Relaxed surfaces of ZnBe2S3 (P61)

Miller indices refer to the conventional cell with roughly a = 6.2 Å, c = 17.5 Å. A slab's termination, or an adsorbate's site, needn't be the most stable one. Unless it was free, the lattice is the bulk crystal's, which may come from another functional.

A (10-10) slab (24 Be, 36 S and 12 Zn atoms), relaxed in r2SCAN with the first 24 atoms held:
72
Lattice="6.1625 0 0 0 17.5425 0 0 0 23.1129" pbc="T T F"
S 0.924 5.116 10.554
S 5.218 13.968 10.552
Be 0.995 2.957 10.651
Be 5.094 5.88 10.694
S 4.975 8.04 10.706
Zn 1.025 8.751 10.666
S 1.179 11.044 10.688
Zn 5.122 11.675 10.675
Be 1.05 14.601 10.714
Be 5.176 17.524 10.678
S 5.222 2.119 10.783
S 0.981 16.737 10.806
S 2.112 2.192 12.307
S 4.039 16.892 12.323
Be 2.063 0.033 12.416
Be 4.127 2.906 12.422
S 4.24 5.042 12.436
Zn 2.065 5.828 12.45
Be 4.1 8.804 12.502
Be 2.036 11.677 12.496
S 1.922 13.814 12.482
Zn 4.097 14.599 12.468
S 2.124 8.12 12.595
S 4.05 10.964 12.611
S 1.048 16.878 6.834
S 5.21 2.143 6.967
S 1.184 5.011 7.035
S 5.118 8.265 7.092
S 4.931 13.754 7.081
S 0.982 11.036 7.259
Zn 0.728 14.76 7.446
Be 5.517 0.207 7.464
Be 0.732 3.107 7.5
Zn 5.455 6.104 7.465
Be 0.723 9.067 7.603
Be 5.339 11.86 7.605
S 2.075 7.979 8.722
Be 2.009 5.802 8.797
Be 4.075 8.757 8.833
S 3.994 10.895 8.814
Be 4.164 14.603 8.828
S 4.286 16.793 8.846
Zn 2.042 17.477 8.827
S 1.931 2.251 8.91
Zn 4.147 2.906 8.855
Be 2.056 11.745 8.905
S 4.023 5.211 9.003
S 2.154 13.896 9.028
S 5.194 7.969 14.113
S 4.998 2.286 14.239
Be 5.076 5.828 14.243
S 0.954 10.894 14.165
S 1.191 16.817 14.211
Zn 1.068 2.879 14.307
Be 1.009 8.735 14.292
Be 1.077 14.639 14.287
Zn 5.135 17.525 14.298
S 0.915 5.181 14.372
Be 5.154 11.685 14.359
S 5.212 13.876 14.386
Be 2.449 0.147 15.622
Be 3.732 3.168 15.582
Be 2.246 6.109 15.589
Zn 2.369 11.908 15.647
Be 3.837 14.828 15.616
Zn 3.854 8.952 15.68
S 3.99 5.151 15.916
S 2.029 14.068 16.038
S 1.861 8.02 16.076
S 2.148 2.072 16.165
S 4.364 11.058 16.188
S 4.12 16.727 16.184

A (10-10) slab (24 Be, 36 S and 12 Zn atoms), relaxed in r2SCAN:
72
Lattice="6.1625 0 0 0 17.5425 0 0 0 23.091" pbc="T T F"
S 2.067 14 6.757
S 4.398 11.006 6.881
S 4.029 5.031 7.004
S 1.908 7.892 7.105
S 2.072 2.17 7.184
S 4.05 16.798 7.165
Zn 3.867 8.919 7.42
Zn 2.394 11.883 7.372
Be 3.745 14.825 7.485
Be 2.332 0.22 7.558
Be 3.804 3.105 7.558
Be 2.336 5.967 7.569
Be 5.128 11.605 8.744
Zn 1.006 14.569 8.712
S 0.925 16.879 8.729
Be 5.099 0.015 8.795
S 5.176 2.173 8.784
S 4.978 13.796 8.809
Be 1.048 2.879 8.858
S 1.149 5.008 8.942
Zn 5.135 5.779 8.869
Be 1.073 8.707 8.862
S 1.007 10.911 8.935
S 5.246 8.067 9.025
S 2.131 7.925 10.545
S 4.047 10.852 10.466
Be 2.095 11.682 10.627
Be 4.137 14.615 10.598
S 4.245 16.781 10.616
S 1.88 2.237 10.701
Be 2.043 5.791 10.721
Be 4.104 8.708 10.673
S 2.132 13.855 10.678
Zn 2.028 17.484 10.684
Zn 4.104 2.865 10.757
S 4.042 5.16 10.84
Zn 5.139 11.636 12.334
S 5.202 13.931 12.251
S 0.949 5.084 12.413
Zn 1.053 8.712 12.407
S 1.201 11.009 12.39
Be 1.039 14.562 12.37
Be 5.139 17.479 12.418
Be 0.986 2.911 12.464
Be 5.107 5.844 12.493
S 4.998 8.01 12.475
S 0.951 16.696 12.546
S 5.197 2.08 12.625
S 1.932 13.779 14.149
S 3.998 16.838 14.066
S 2.074 2.14 14.156
Be 2.033 11.651 14.233
Zn 4.109 14.55 14.222
Be 2.008 17.478 14.229
Be 4.116 2.833 14.347
S 4.266 5.025 14.282
Be 4.145 8.786 14.296
S 4.068 10.944 14.307
Zn 2.075 5.798 14.379
S 2.156 8.107 14.362
Be 0.749 8.991 15.533
Be 5.439 11.876 15.533
Be 0.745 14.738 15.522
Be 5.499 6.054 15.606
Zn 5.377 0.148 15.671
Zn 0.687 3.112 15.719
S 5.194 8.026 15.926
S 1.01 10.942 15.907
S 1.173 16.663 15.986
S 5.215 13.802 16.087
S 4.846 2.235 16.21
S 1.014 5.228 16.334

A (11-20) slab (48 Be, 72 S and 24 Zn atoms), relaxed in r2SCAN:
144
Lattice="10.6738 0 0 0 17.5425 0 0 0 24.4162" pbc="T T F"
S 5.498 11.11 6.805
S 8.753 16.919 6.803
S 9.013 5.025 6.908
S 1.91 16.792 6.949
S 5.18 5.058 6.993
S 1.767 5.323 7.023
S 1.658 10.827 6.971
S 5.353 16.779 7.131
S 8.92 11.014 7.197
Zn 1.799 3.197 7.513
Be 5.328 3.158 7.537
Be 8.861 3.164 7.518
Zn 5.326 9.041 7.477
Zn 8.894 14.836 7.477
Be 1.846 14.91 7.524
Be 1.703 8.948 7.567
Be 8.944 9.082 7.603
Be 5.336 14.865 7.584
S 7.098 2.166 7.928
S 3.569 13.923 7.941
Zn 7.132 5.742 7.979
Be 10.646 5.754 7.991
S 10.625 7.958 7.957
Zn 3.574 11.579 7.963
Be 3.589 17.436 8.028
Zn 10.645 17.431 7.99
Be 7.122 17.471 7.968
S 3.678 2.089 8.131
Be 3.511 5.776 8.053
Be 0.058 11.618 8.051
Be 7.093 11.609 8.051
S 0.173 13.852 8.132
S 10.54 2.219 8.177
S 3.435 8 8.194
S 7.259 8.074 8.164
S 6.994 13.801 8.179
S 7.253 16.778 10.041
Be 3.554 2.878 10.148
S 3.639 5.006 10.063
S 10.531 5.077 10.079
S 6.975 10.854 10.09
S 0.139 11.017 10.088
S 3.439 16.855 10.076
Zn 7.131 2.887 10.197
Be 10.635 2.922 10.182
Be 7.079 8.719 10.196
Zn 10.663 8.729 10.194
Be 3.574 8.787 10.224
Be 0.041 14.58 10.193
Zn 3.555 14.563 10.214
Be 7.146 14.63 10.154
S 7.11 5.178 10.277
S 3.588 10.938 10.279
S 0.018 16.71 10.259
S 1.757 2.151 11.036
S 5.31 7.928 11.05
S 8.906 13.928 11.023
Be 5.298 5.785 11.136
Be 1.764 17.526 11.121
Be 8.933 17.476 11.145
S 9.018 2.078 11.236
Zn 1.774 5.78 11.166
Be 8.868 5.831 11.191
Be 1.791 11.632 11.203
Zn 8.871 11.629 11.154
Be 5.372 11.676 11.174
Zn 5.356 17.474 11.178
S 5.203 2.229 11.257
S 8.766 7.997 11.29
S 1.91 8.077 11.269
S 1.672 13.774 11.276
S 5.494 13.845 11.254
S 9.001 5.003 13.14
S 1.907 16.768 13.127
S 8.764 16.848 13.147
Be 5.302 2.905 13.243
Be 8.883 2.861 13.213
S 5.18 5.074 13.162
Zn 5.318 8.703 13.239
S 1.655 10.849 13.18
S 5.47 11 13.16
Be 1.806 14.603 13.225
Zn 1.803 2.858 13.263
Be 1.741 8.705 13.272
Be 8.91 8.755 13.295
Be 5.375 14.556 13.28
Zn 8.9 14.551 13.251
S 1.768 5.156 13.393
S 8.917 10.922 13.38
S 5.364 16.7 13.366
S 7.086 2.166 14.137
S 3.564 13.949 14.139
Be 7.1 0.016 14.192
Zn 7.119 5.792 14.203
Be 10.633 5.809 14.223
S 10.656 7.939 14.158
Be 0.039 11.694 14.235
Zn 3.543 11.658 14.219
Zn 0.011 17.5 14.222
Be 3.595 17.491 14.22
S 3.699 2.082 14.326
S 10.535 2.245 14.328
Be 3.528 5.859 14.262
S 7.235 8.084 14.34
Be 7.12 11.649 14.268
S 0.143 13.849 14.337
S 3.421 8.006 14.375
S 7.035 13.777 14.353
S 3.68 5.029 16.237
S 0.133 10.99 16.239
S 7.239 16.771 16.222
S 10.5 5.081 16.284
S 6.995 10.86 16.285
S 3.415 16.846 16.252
Be 3.581 2.837 16.365
Be 10.616 2.847 16.365
Zn 0.028 8.659 16.426
Be 3.552 8.7 16.448
Be 7.085 8.665 16.388
Be 0.028 14.525 16.425
Zn 3.541 14.513 16.437
Be 7.162 14.547 16.363
Zn 7.099 2.807 16.453
S 7.105 5.151 16.476
S 3.576 10.937 16.488
S 0.049 16.729 16.459
Be 8.971 0.177 16.849
Be 1.73 0.311 16.814
Be 5.337 6.094 16.832
Zn 5.348 0.269 16.939
Zn 1.78 6.065 16.939
Be 8.828 6.139 16.892
Be 1.813 11.936 16.899
Be 5.346 11.93 16.879
Zn 8.875 11.968 16.904
S 1.754 2.243 17.219
S 5.321 8.008 17.286
S 9.016 2.056 17.445
S 5.494 13.829 17.423
S 8.906 14.094 17.394
S 8.764 8.021 17.467
S 1.661 13.796 17.508
S 5.176 2.339 17.611
S 1.92 8.148 17.613

A (11-21) slab (48 Be, 72 S and 24 Zn atoms), relaxed in r2SCAN with the first 60 atoms held:
144
Lattice="10.6738 0 0 5.3369 17.8111 0 0 0 27.2835" pbc="T T F"
Be 8.929 16.376 11.219
Be 12.439 16.429 11.209
S 1.771 3.848 11.281
Zn 5.346 16.368 11.251
S 7.09 0.766 11.465
S 3.684 0.657 11.656
S 10.538 0.805 11.706
Zn 5.328 7.378 11.736
Be 8.909 7.42 11.796
Be 12.419 7.373 11.769
S 12.327 9.49 12.071
S 5.473 9.646 12.075
Zn 7.121 4.321 12.239
Be 10.637 4.323 12.235
Be 3.529 4.365 12.293
S 8.921 9.527 12.288
S 10.65 6.447 12.492
S 3.432 6.479 12.736
S 7.244 6.562 12.73
Be 12.482 13.193 12.735
Be 5.374 13.133 12.776
Zn 8.89 13.133 12.771
S 12.579 15.332 13.04
S 8.767 15.407 13.073
Zn 3.544 10.077 13.266
Be 7.118 10.072 13.304
Be 10.716 10.128 13.282
S 5.36 15.218 13.258
S 14.239 12.362 13.51
Be 3.555 1.092 13.73
S 7.013 12.169 13.719
S 10.826 12.246 13.704
Zn 7.13 1.084 13.767
Be 10.631 1.137 13.77
S 3.661 3.204 14.055
S 10.522 3.272 14.095
Be 7.102 15.896 14.244
S 7.108 3.315 14.316
Zn 10.683 15.835 14.286
Be 14.266 15.843 14.253
S 1.753 0.233 14.5
S 9.021 0.124 14.69
S 5.201 0.272 14.741
Be 7.082 6.84 14.804
Zn 10.665 6.845 14.77
Be 3.572 6.887 14.831
S 6.99 8.957 15.106
S 10.809 9.113 15.109
Zn 1.784 3.788 15.274
Be 5.3 3.79 15.269
Be 8.866 3.832 15.328
S 3.584 8.994 15.322
S 5.314 5.914 15.527
S 8.768 5.946 15.771
S 1.907 6.029 15.765
Be 10.71 12.6 15.811
Zn 14.227 12.6 15.806
Be 7.145 12.659 15.77
S 7.242 14.799 16.074
S 14.104 14.874 16.108
S 12.704 16.491 6.806
S 3.68 4.325 7.903
S 10.509 4.38 7.988
S 7.098 4.562 8.069
Be 3.428 2.394 8.165
Zn 7.092 2.383 8.155
Be 10.737 2.425 8.193
Zn 11.128 16.93 8.231
Be 13.864 17.083 8.238
S 1.739 1.333 8.366
S 5.145 1.292 8.625
S 9.026 1.258 8.613
S 10.83 10.282 8.874
S 7 9.998 8.968
Zn 1.797 4.787 9.121
Be 5.307 4.817 9.101
Zn 10.668 8.119 9.147
Be 8.843 4.835 9.165
Be 7.039 8.043 9.218
S 3.583 10.14 9.213
Be 3.606 8.163 9.275
S 5.29 7.003 9.417
S 8.762 7.003 9.677
S 12.603 7.077 9.668
S 7.246 15.864 10.019
S 14.119 15.96 9.971
Zn 8.912 10.5 10.12
Zn 14.242 13.729 10.09
Be 12.433 10.513 10.18
Be 5.397 10.552 10.174
Be 10.669 13.761 10.227
Be 7.188 13.921 10.229
S 10.691 15.778 10.201
S 8.9 12.848 10.421
S 12.331 12.685 10.649
S 5.524 12.76 10.621
Zn 1.79 1.603 10.694
Be 8.904 1.653 10.749
Be 5.276 1.667 10.758
S 8.982 3.75 11.017
S 5.197 3.801 11.036
Be 12.458 9.524 16.309
Be 5.378 9.612 16.295
Zn 8.879 9.592 16.273
S 10.719 14.682 16.301
S 8.91 11.86 16.566
S 12.359 11.62 16.745
S 5.47 11.703 16.716
Be 8.923 0.468 16.83
Be 12.403 15.717 16.84
Zn 1.766 0.404 16.885
Be 5.27 0.489 16.852
S 9.014 2.675 17.102
S 5.168 2.728 17.151
Be 8.951 15.389 17.343
S 1.769 2.743 17.362
Zn 5.34 15.432 17.38
S 12.427 17.552 17.565
S 9.02 17.401 17.762
Be 3.489 3.649 17.94
Be 10.678 3.611 17.877
Zn 5.37 6.214 17.893
Be 8.884 6.245 17.929
Be 12.426 6.216 17.879
S 15.854 17.608 17.912
Zn 7.119 3.567 17.979
S 5.482 8.554 18.138
S 12.338 8.402 18.156
S 8.891 8.436 18.343
S 10.656 5.429 18.642
S 3.435 5.414 18.822
Be 12.46 11.549 18.825
Be 10.649 9.291 18.924
Be 7.162 9.4 18.931
Be 5.349 12.082 18.884
Zn 8.935 12.135 18.942
S 7.256 5.513 18.984
Zn 3.564 9.372 18.978
S 5.278 14.145 19.326
S 9.028 14.429 19.262
Be 7.155 14.302 19.466
S 10.787 11.044 19.818
S 7.016 11.149 19.8
S 3.537 11.412 19.786
